Relaxed surfaces of ThAl4C4 (I4/m)

Miller indices refer to the conventional cell with roughly a = 8.2 Å, c = 3.3 Å. A slab's termination, or an adsorbate's site, needn't be the most stable one. Unless it was free, the lattice is the bulk crystal's, which may come from another functional.

A (130) slab with C added as an adsorbate (Al24C25Th6, net moment 0.7 μB), relaxed in RPBE with the first 30 atoms held:
55
Lattice="6.7216 0 0 1.6804 13.1174 0 0 0 22.2019" pbc="T T F"
Al 3.361 0.817 6.65
Al 6.722 0.817 6.65
Al 3.361 4.741 6.867
Al 6.722 4.741 6.867
C 3.361 2.778 7.045
C 6.722 2.778 7.045
C 1.68 5.888 7.048
C 5.041 5.888 7.048
C 1.68 9.898 7.238
C 5.041 9.898 7.238
C 1.68 0.048 7.346
C 5.041 0.048 7.346
Th 3.361 8.005 7.421
Th 6.722 8.005 7.421
Al 3.361 11.135 7.482
Al 6.722 11.135 7.482
Al 1.68 2.344 7.965
Al 5.041 2.344 7.965
Al 1.68 5.768 9.085
Al 5.041 5.768 9.085
Al 1.68 9.909 9.375
Al 5.041 9.909 9.375
C 1.68 7.878 9.597
C 5.041 7.878 9.597
C 3.361 11.059 9.719
C 6.722 11.059 9.719
Th 0 0 9.851
Th 3.361 0 9.851
C 1.68 2.058 9.983
C 5.041 2.058 9.983
Al 3.369 3.206 10.097
C 6.713 5.274 10.101
C 3.358 5.2 10.209
Al 6.732 3.259 10.327
Al 3.359 7.396 10.615
Al 6.713 7.378 10.592
Al 3.359 10.794 11.732
Al 6.72 10.8 11.732
Al 5.192 1.91 12.114
Al 1.558 1.904 12.157
Th 5.046 5.216 12.327
Th 1.608 5.314 12.331
C 3.349 13.035 12.317
C 6.731 13.04 12.311
C 6.744 3.197 12.438
C 3.353 7.295 12.634
C 6.703 7.285 12.648
C 3.427 2.831 12.741
C 1.676 10.359 12.665
C 5.04 10.371 12.67
Al 1.676 8.432 12.832
Al 5.025 8.432 12.836
Al 5.041 12.32 13.04
Al 1.678 12.294 13.055
C 3.165 3.851 13.514

A (130) slab with C added as an adsorbate (Al24C25Th6, net moment 0.7 μB), relaxed in RPBE with the first 30 atoms held:
55
Lattice="6.7216 0 0 1.6804 13.1174 0 0 0 22.2019" pbc="T T F"
Al 3.361 0.817 6.65
Al 6.722 0.817 6.65
Al 3.361 4.741 6.867
Al 6.722 4.741 6.867
C 3.361 2.778 7.045
C 6.722 2.778 7.045
C 1.68 5.888 7.048
C 5.041 5.888 7.048
C 1.68 9.898 7.238
C 5.041 9.898 7.238
C 1.68 0.048 7.346
C 5.041 0.048 7.346
Th 3.361 8.005 7.421
Th 6.722 8.005 7.421
Al 3.361 11.135 7.482
Al 6.722 11.135 7.482
Al 1.68 2.344 7.965
Al 5.041 2.344 7.965
Al 1.68 5.768 9.085
Al 5.041 5.768 9.085
Al 1.68 9.909 9.375
Al 5.041 9.909 9.375
C 1.68 7.878 9.597
C 5.041 7.878 9.597
C 3.361 11.059 9.719
C 6.722 11.059 9.719
Th 0 0 9.851
Th 3.361 0 9.851
C 1.68 2.058 9.983
C 5.041 2.058 9.983
C 3.361 5.247 10.108
C 6.722 5.247 10.108
Al 3.349 3.214 10.31
Al 6.733 3.214 10.31
Al 3.356 7.352 10.606
Al 6.726 7.351 10.604
Al 6.72 10.602 11.693
Al 3.358 10.752 11.698
C 6.717 13.082 12.053
Al 1.68 1.976 12.215
Al 5.04 2.132 12.178
Th 1.681 5.101 12.275
Th 5.04 5.179 12.259
C 3.359 13.065 12.396
C 3.353 3.228 12.455
C 6.731 3.226 12.455
C 6.719 7.247 12.647
C 3.363 7.225 12.654
C 1.683 10.32 12.652
C 5.034 10.323 12.652
Al 1.689 8.36 12.843
Al 5.032 8.37 12.85
Al 1.792 12.217 13.222
Al 4.925 12.218 13.225
C 6.719 13.08 13.423
